Relaxed structures: P63/mmc GaS(0001) on P-4m2 CdZnTe2(112) [zincblende (110)]

10 cells of GaS(0001) on 2 of CdZnTe2(112), with [1-100] along [1-10]; the film is strained by +1.1% and +0.0% in the plane and +0.0% along its normal. The learned potential PET-MAD placed the film on the substrate, for up to three pairs of terminations. DFT then relaxed up to 6 Å on each side of the interface, with the rest of the substrate held and the rest of the film rigid, and the same atoms of each slab alone.

The interface (20 Cd, 60 Ga, 60 S, 40 Te and 20 Zn atoms), relaxed in r2SCAN+rVV10:
200
Lattice="6.2657 0 0 0 17.8853 0 0 0 57.6" pbc="T T F"
Te 1.535 8.486 6.837
Te 1.535 17.429 6.837
Te 1.324 4.248 7
Te 1.324 13.191 7
Cd 2.679 1.925 7.651
Zn 2.688 6.335 7.689
Cd 2.679 10.868 7.651
Zn 2.688 15.277 7.689
Cd 0.087 8.62 9.242
Cd 0.087 17.563 9.242
Zn 0.023 4.149 9.281
Te 4.729 6.304 9.281
Zn 0.023 13.092 9.281
Te 4.729 15.247 9.281
Te 4.747 1.997 9.479
Te 4.747 10.94 9.479
Te 1.564 4.096 11.465
Te 1.564 13.039 11.465
Zn 3.133 1.951 11.579
Cd 3.133 6.422 11.579
Zn 3.133 10.894 11.579
Cd 3.133 15.365 11.579
Te 1.566 8.753 11.672
Te 1.566 17.695 11.672
Te 4.699 1.897 13.722
Te 4.699 10.84 13.722
Cd 0 4.228 13.815
Zn 0 8.699 13.815
Cd 0 13.17 13.815
Zn 0 17.642 13.815
Te 4.699 6.558 13.907
Te 4.699 15.5 13.907
Te 1.566 8.645 15.957
Te 1.566 17.588 15.957
Cd 3.133 2.033 16.05
Te 1.566 4.362 16.143
Zn 3.133 6.504 16.05
Cd 3.133 10.975 16.05
Te 1.566 13.305 16.143
Zn 3.133 15.447 16.05
Te 4.699 6.45 18.193
Te 4.699 15.393 18.193
Zn 0 4.309 18.285
Cd 0 8.78 18.285
Zn 0 13.251 18.285
Cd 0 17.723 18.285
Te 4.699 2.167 18.378
Te 4.699 11.11 18.378
Te 1.566 4.255 20.428
Te 1.566 13.198 20.428
Zn 3.133 2.114 20.521
Cd 3.133 6.585 20.521
Zn 3.133 11.056 20.521
Cd 3.133 15.528 20.521
Te 1.566 8.915 20.613
Te 1.566 17.858 20.613
Te 4.66 2.051 22.694
Cd 6.239 4.367 22.719
Zn 6.253 8.868 22.728
Te 4.662 10.996 22.689
Cd 6.234 13.317 22.715
Zn 6.254 17.813 22.733
Te 4.697 6.716 22.851
Te 4.69 15.662 22.858
Te 1.582 8.805 24.856
Te 1.58 17.75 24.868
Te 1.595 4.512 25.015
Zn 3.154 6.667 25.029
Te 1.569 13.457 25.025
Zn 3.142 15.61 25.038
Cd 3.18 2.177 25.122
Cd 3.159 11.128 25.096
Zn 5.834 4.498 26.611
Zn 5.801 13.419 26.617
Cd 5.805 8.89 26.71
Cd 5.813 17.808 26.74
Te 4.451 6.567 27.303
Te 4.43 15.491 27.318
Te 4.701 2.341 27.457
Te 4.637 11.272 27.457
S 6.144 0.433 30.715
S 2.992 2.228 30.744
S 6.146 4.025 30.717
S 3.005 5.8 30.733
S 6.162 7.602 30.722
S 3.025 9.381 30.706
S 3.024 12.965 30.709
S 6.163 14.743 30.723
S 3.007 16.545 30.727
S 6.18 11.172 30.754
Ga 4.06 0.442 31.789
Ga 0.916 2.23 31.793
Ga 4.062 4.016 31.787
Ga 0.931 5.806 31.796
Ga 4.07 7.594 31.776
Ga 0.957 9.377 31.801
Ga 4.074 11.173 31.774
Ga 0.958 12.968 31.802
Ga 4.072 14.751 31.775
Ga 0.932 16.538 31.794
Ga 4.073 0.442 34.226
Ga 0.934 2.23 34.228
Ga 4.073 4.018 34.225
Ga 0.937 5.807 34.23
Ga 4.072 7.596 34.22
Ga 0.943 9.382 34.232
Ga 4.07 11.172 34.218
Ga 0.942 12.963 34.232
Ga 4.072 14.75 34.219
Ga 0.938 16.538 34.229
S 6.154 0.441 35.289
S 3.021 2.23 35.289
S 6.154 4.018 35.289
S 3.021 5.807 35.289
S 6.154 7.595 35.289
S 3.021 9.384 35.289
S 6.154 11.172 35.289
S 3.021 12.961 35.289
S 6.154 14.749 35.289
S 3.021 16.538 35.289
S 4.073 0.447 38.453
S 0.94 2.236 38.453
S 4.073 4.024 38.453
S 0.94 5.813 38.453
S 4.073 7.601 38.453
S 0.94 9.39 38.453
S 4.073 11.178 38.453
S 0.94 12.967 38.453
S 4.073 14.756 38.453
S 0.94 16.544 38.453
Ga 6.155 0.447 39.519
Ga 3.022 2.235 39.519
Ga 6.155 4.024 39.519
Ga 3.022 5.812 39.519
Ga 6.155 7.601 39.519
Ga 3.022 9.39 39.519
Ga 6.155 11.178 39.519
Ga 3.022 12.967 39.519
Ga 6.155 14.755 39.519
Ga 3.022 16.544 39.519
Ga 6.155 0.442 41.956
Ga 3.022 2.23 41.956
Ga 6.155 4.019 41.956
Ga 3.022 5.807 41.956
Ga 6.155 7.596 41.956
Ga 3.022 9.384 41.956
Ga 6.155 11.173 41.956
Ga 3.022 12.961 41.956
Ga 6.155 14.75 41.956
Ga 3.022 16.538 41.956
S 4.072 0.442 43.022
S 0.939 2.23 43.022
S 4.072 4.019 43.022
S 0.939 5.807 43.022
S 4.072 7.596 43.022
S 0.939 9.384 43.022
S 4.072 11.173 43.022
S 0.939 12.961 43.022
S 4.072 14.75 43.022
S 0.939 16.539 43.022
S 6.154 0.444 46.185
S 3.021 2.233 46.185
S 6.154 4.021 46.185
S 3.021 5.81 46.185
S 6.154 7.598 46.185
S 3.021 9.387 46.185
S 6.154 11.175 46.185
S 3.021 12.964 46.185
S 6.154 14.753 46.185
S 3.021 16.541 46.185
Ga 4.07 0.444 47.25
Ga 0.938 2.232 47.25
Ga 4.07 4.021 47.25
Ga 0.938 5.81 47.25
Ga 4.07 7.598 47.25
Ga 0.938 9.387 47.25
Ga 4.07 11.175 47.25
Ga 0.938 12.964 47.25
Ga 4.07 14.752 47.25
Ga 0.938 16.541 47.25
Ga 4.072 0.443 49.696
Ga 0.939 2.232 49.696
Ga 4.072 4.02 49.696
Ga 0.939 5.809 49.696
Ga 4.072 7.597 49.696
Ga 0.939 9.386 49.696
Ga 4.072 11.175 49.696
Ga 0.939 12.963 49.696
Ga 4.072 14.752 49.696
Ga 0.939 16.54 49.696
S 6.153 0.444 50.768
S 3.02 2.233 50.768
S 6.153 4.022 50.768
S 3.02 5.81 50.768
S 6.153 7.599 50.768
S 3.02 9.387 50.768
S 6.153 11.176 50.768
S 3.02 12.964 50.768
S 6.153 14.753 50.768
S 3.02 16.541 50.768

The strained slab of P63/mmc GaS(0001) alone (60 Ga and 60 S atoms), relaxed in r2SCAN+rVV10:
120
Lattice="6.2657 0 0 0 17.8853 0 0 0 33.6" pbc="T T F"
S 6.16 0.444 6.782
S 3.027 2.232 6.782
S 6.16 4.021 6.782
S 3.027 5.809 6.782
S 6.16 7.598 6.782
S 3.027 9.386 6.782
S 6.16 11.175 6.782
S 3.027 12.963 6.782
S 6.16 14.752 6.782
S 3.027 16.541 6.782
Ga 4.078 0.444 7.847
Ga 0.946 2.232 7.847
Ga 4.078 4.021 7.847
Ga 0.946 5.81 7.847
Ga 4.078 7.598 7.847
Ga 0.946 9.387 7.847
Ga 4.078 11.175 7.847
Ga 0.946 12.964 7.847
Ga 4.078 14.752 7.847
Ga 0.946 16.541 7.847
Ga 4.078 0.444 10.285
Ga 0.946 2.232 10.285
Ga 4.078 4.021 10.285
Ga 0.946 5.809 10.285
Ga 4.079 7.598 10.285
Ga 0.946 9.386 10.285
Ga 4.078 11.175 10.285
Ga 0.946 12.963 10.285
Ga 4.079 14.752 10.285
Ga 0.946 16.54 10.285
S 6.16 0.443 11.349
S 3.028 2.232 11.349
S 6.16 4.02 11.349
S 3.028 5.809 11.349
S 6.16 7.597 11.349
S 3.028 9.386 11.349
S 6.16 11.174 11.349
S 3.028 12.963 11.349
S 6.16 14.752 11.349
S 3.028 16.54 11.349
S 4.08 0.449 14.512
S 0.947 2.238 14.512
S 4.08 4.026 14.512
S 0.947 5.815 14.512
S 4.08 7.603 14.512
S 0.947 9.392 14.512
S 4.08 11.181 14.512
S 0.947 12.969 14.512
S 4.08 14.758 14.512
S 0.947 16.546 14.512
Ga 6.162 0.449 15.578
Ga 3.029 2.237 15.578
Ga 6.162 4.026 15.578
Ga 3.029 5.814 15.578
Ga 6.162 7.603 15.578
Ga 3.029 9.392 15.578
Ga 6.162 11.18 15.578
Ga 3.029 12.969 15.578
Ga 6.162 14.757 15.578
Ga 3.029 16.546 15.578
Ga 6.162 0.444 18.015
Ga 3.029 2.232 18.015
Ga 6.162 4.021 18.015
Ga 3.029 5.809 18.015
Ga 6.162 7.598 18.015
Ga 3.029 9.386 18.015
Ga 6.162 11.175 18.015
Ga 3.029 12.963 18.015
Ga 6.162 14.752 18.015
Ga 3.029 16.541 18.015
S 4.079 0.444 19.081
S 0.946 2.232 19.081
S 4.079 4.021 19.081
S 0.946 5.809 19.081
S 4.079 7.598 19.081
S 0.946 9.386 19.081
S 4.079 11.175 19.081
S 0.946 12.963 19.081
S 4.079 14.752 19.081
S 0.946 16.541 19.081
S 6.161 0.446 22.244
S 3.028 2.235 22.244
S 6.161 4.023 22.244
S 3.028 5.812 22.244
S 6.161 7.6 22.244
S 3.028 9.389 22.244
S 6.161 11.177 22.244
S 3.028 12.966 22.244
S 6.161 14.755 22.244
S 3.028 16.543 22.244
Ga 4.077 0.446 23.309
Ga 0.945 2.234 23.309
Ga 4.077 4.023 23.309
Ga 0.945 5.812 23.309
Ga 4.077 7.6 23.309
Ga 0.945 9.389 23.309
Ga 4.077 11.177 23.309
Ga 0.945 12.966 23.309
Ga 4.077 14.754 23.309
Ga 0.945 16.543 23.309
Ga 4.078 0.445 25.755
Ga 0.946 2.234 25.755
Ga 4.078 4.022 25.755
Ga 0.946 5.811 25.755
Ga 4.078 7.599 25.755
Ga 0.946 9.388 25.755
Ga 4.078 11.177 25.755
Ga 0.946 12.965 25.755
Ga 4.078 14.754 25.755
Ga 0.946 16.542 25.755
S 6.16 0.447 26.827
S 3.027 2.235 26.827
S 6.16 4.024 26.827
S 3.027 5.812 26.827
S 6.16 7.601 26.827
S 3.027 9.389 26.827
S 6.16 11.178 26.827
S 3.027 12.966 26.827
S 6.16 14.755 26.827
S 3.027 16.543 26.827
